Relaxed structures: ZnReF6

The amount of O in ZnReF6 was varied, by putting it in place of one F atom in cells of 32 and 8 atoms. In each cell the atoms and the lattice relaxed.

ZnReF6 (R-3), spin-polarized, relaxed in BLYP (SIESTA):
{"group": "R-3", "cell": {"a": 5.224, "c": 14.159}, "sites": [["F", "18f", 0.0092, 0.3696, 0.2483], ["Re", "3b", 0, 0, 0.5], ["Zn", "3a", 0, 0, 0]]}

O substituting for F in ZnReF6 (R-3), 4.17% O, spin-polarized, relaxed in r2SCAN (our DFT code):
32
Lattice="-5.072 2.9501 -4.6416 5.076 2.95 -4.6461 0.0021 -5.8603 -4.6179" pbc="T T T"
F 0.919 1.651 -10.462
F 0.958 -1.588 -10.446
F -1.857 0.021 -10.442
Zn -5.065 -2.906 -9.256
Zn 2.542 1.496 -9.262
F -3.433 -3.064 -8.073
F 1.643 -3.089 -8.113
O -0.562 -1.377 -8.066
F 4.4 -1.416 -8.092
F -3.475 0.163 -8.095
F -0.874 1.337 -8.113
F 1.854 3.003 -8.115
F -0.944 4.567 -8.102
F 1.62 0.203 -8.04
Re -0.059 -0.105 -7.047
Re -2.529 -4.385 -6.937
Re 2.538 -4.378 -6.94
Re -5.062 0.024 -6.946
F 0.558 1.391 -5.891
F 0.949 -4.509 -5.798
F -1.843 -2.95 -5.789
F -1.602 -0.137 -5.822
F 3.505 -0.11 -5.799
F -4.377 1.466 -5.805
F -1.648 3.124 -5.808
F 3.449 3.109 -5.827
F 0.863 -1.237 -5.731
Zn 0 2.916 -4.672
Zn 2.543 -1.436 -4.627
F 1.853 0.042 -3.455
F -0.942 1.609 -3.462
F -0.9 -1.608 -3.432

O substituting for F in ZnReF6 (R-3), 4.17% O, spin-polarized, relaxed in PBEsol (our DFT code):
32
Lattice="-5.1787 2.9941 -4.5999 5.1767 2.9912 -4.5995 0.0015 -5.979 -4.5956" pbc="T T T"
F 1 -1.694 -10.378
F -1.967 -0.007 -10.373
F 0.952 1.703 -10.364
Zn -5.173 -2.982 -9.194
Zn 2.589 1.501 -9.181
F 1.65 -3.227 -8.075
F -0.924 1.282 -8.066
F -3.529 -3.188 -8.024
F 4.551 -1.461 -8.027
O -0.471 -1.416 -8.014
F -3.582 0.183 -8.028
F 1.954 3.048 -8.045
F -1 4.675 -8.024
F 1.646 0.252 -7.921
Re -0.054 -0.122 -6.988
Re -2.583 -4.479 -6.895
Re 2.586 -4.477 -6.898
Re -5.168 0.006 -6.892
F 0.995 -4.654 -5.771
F -1.95 -3.022 -5.751
F -1.629 -0.2 -5.809
F 3.605 -0.173 -5.754
F 0.477 1.393 -5.84
F -4.535 1.472 -5.758
F 3.539 3.204 -5.768
F 0.896 -1.213 -5.655
F -1.664 3.226 -5.742
Zn 2.592 -1.48 -4.593
Zn -0.008 2.964 -4.629
F -0.938 -1.699 -3.418
F 1.952 0.031 -3.418
F -0.992 1.684 -3.423

O substituting for F in ZnReF6 (R-3), 4.17% O, spin-polarized, relaxed in HSE06 (our DFT code):
32
Lattice="-5.3373 3.077 -4.5936 5.3364 3.0748 -4.5939 0.0015 -6.1595 -4.5993" pbc="T T T"
F 1.089 -1.871 -10.391
F -2.158 -0.009 -10.382
F 1.03 1.85 -10.354
Zn -5.334 -3.079 -9.191
Zn 2.669 1.539 -9.176
F 1.642 -3.445 -8.08
F -1.012 1.202 -8.057
F -3.697 -3.394 -8.017
O -0.366 -1.455 -7.992
F 4.811 -1.506 -8.02
F -3.753 0.279 -8.012
F 2.148 3.138 -8.044
F -1.092 4.906 -8.002
F 1.625 0.357 -7.916
Re -0.045 -0.143 -6.994
Re -2.665 -4.617 -6.895
Re 2.666 -4.614 -6.895
Re -5.329 0 -6.889
F 1.087 -4.896 -5.778
F -1.611 -0.316 -5.817
F 3.772 -0.282 -5.764
F 0.379 1.413 -5.842
F -4.8 1.506 -5.758
F 3.702 3.397 -5.764
F -2.147 -3.127 -5.743
F 0.995 -1.146 -5.66
F -1.655 3.44 -5.715
Zn 2.671 -1.525 -4.589
Zn 0.003 3.017 -4.643
F -1.017 -1.856 -3.425
F 2.147 0.022 -3.392
F -1.083 1.854 -3.397

O substituting for F in ZnReF6 (R-3), 4.17% O, spin-polarized, relaxed in BLYP (SIESTA):
32
Lattice="-5.2233 3.0189 -4.7111 5.2215 3.008 -4.7161 0.0085 -6.0516 -4.7288" pbc="T T T"
F 0.992 -1.685 -10.647
F -1.918 -0.047 -10.646
F 0.927 1.652 -10.636
Zn 2.615 1.497 -9.409
F 1.69 -3.224 -8.28
F -0.903 1.331 -8.262
F -3.517 -3.183 -8.227
F 4.537 -1.48 -8.232
O -0.517 -1.435 -8.227
F -3.586 0.115 -8.226
F 1.905 3.077 -8.232
F -0.993 4.654 -8.214
F 1.703 0.171 -8.126
Re -0.056 -0.157 -7.183
Re -2.604 -4.536 -7.079
Re 2.609 -4.536 -7.088
Re -5.207 0.001 -7.067
F -1.654 -0.152 -5.961
F 0.574 1.355 -6.012
F 0.985 -4.655 -5.935
F -1.907 -3.074 -5.916
F 3.621 -0.121 -5.909
F -4.514 1.473 -5.907
F -1.715 3.198 -5.895
F 3.523 3.174 -5.917
F 0.884 -1.308 -5.819
Zn 0.004 2.924 -4.792
Zn 0.008 -6.044 -4.724
Zn 2.618 -1.496 -4.718
F -0.898 -1.663 -3.498
F 1.898 0.052 -3.507
F -0.986 1.648 -3.505

O substituting for F in ZnReF6 (R-3), 16.7% O, spin-polarized, relaxed in r2SCAN (our DFT code):
8
Lattice="2.573 4.3421 -0.0616 -2.5887 4.3511 -0.0865 0.0258 -2.97 4.6732" pbc="T T T"
Zn 0.004 0.027 0.015
F 1.603 2.979 1.105
F -0.845 4.166 1.148
O -0.613 1.44 1.203
Re -0.029 2.773 2.183
F 0.895 1.666 3.449
F -1.6 2.701 3.359
F 0.619 4.279 3.377

O substituting for F in ZnReF6 (R-3), 16.7% O, spin-polarized, relaxed in PBEsol (our DFT code):
8
Lattice="2.6292 4.4119 -0.0747 -2.6188 4.4053 -0.1132 0.0295 -3.0337 4.6705" pbc="T T T"
Zn 0.004 0.03 0.019
F 1.606 3.059 1.092
F -0.873 4.161 1.121
O -0.575 1.447 1.192
Re -0.01 2.802 2.165
F -1.566 2.688 3.345
F 0.601 4.334 3.331
F 0.951 1.722 3.424

O substituting for F in ZnReF6 (R-3), 16.7% O, spin-polarized, relaxed in HSE06 (our DFT code):
8
Lattice="2.7134 4.5539 -0.048 -2.737 4.567 -0.103 0.0568 -3.1183 4.6326" pbc="T T T"
Zn -0.001 0.021 0.015
F 1.589 3.252 1.084
F -0.981 4.148 1.096
O -0.418 1.476 1.254
Re -0.009 2.902 2.165
F -1.568 2.685 3.328
F 0.449 4.527 3.278
F 1.055 1.998 3.466

O substituting for F in ZnReF6 (R-3), 16.7% O, spin-polarized, relaxed in BLYP (SIESTA):
8
Lattice="2.6587 4.4509 -0.0678 -2.6558 4.4486 -0.1074 0.0326 -3.0531 4.7816" pbc="T T T"
Zn 0.003 0.03 0.011
F 1.651 3.044 1.146
O -0.628 1.484 1.221
F -0.84 4.251 1.164
Re -0.016 2.831 2.225
F -1.619 2.779 3.416
F 0.664 4.362 3.43
F 0.91 1.682 3.51
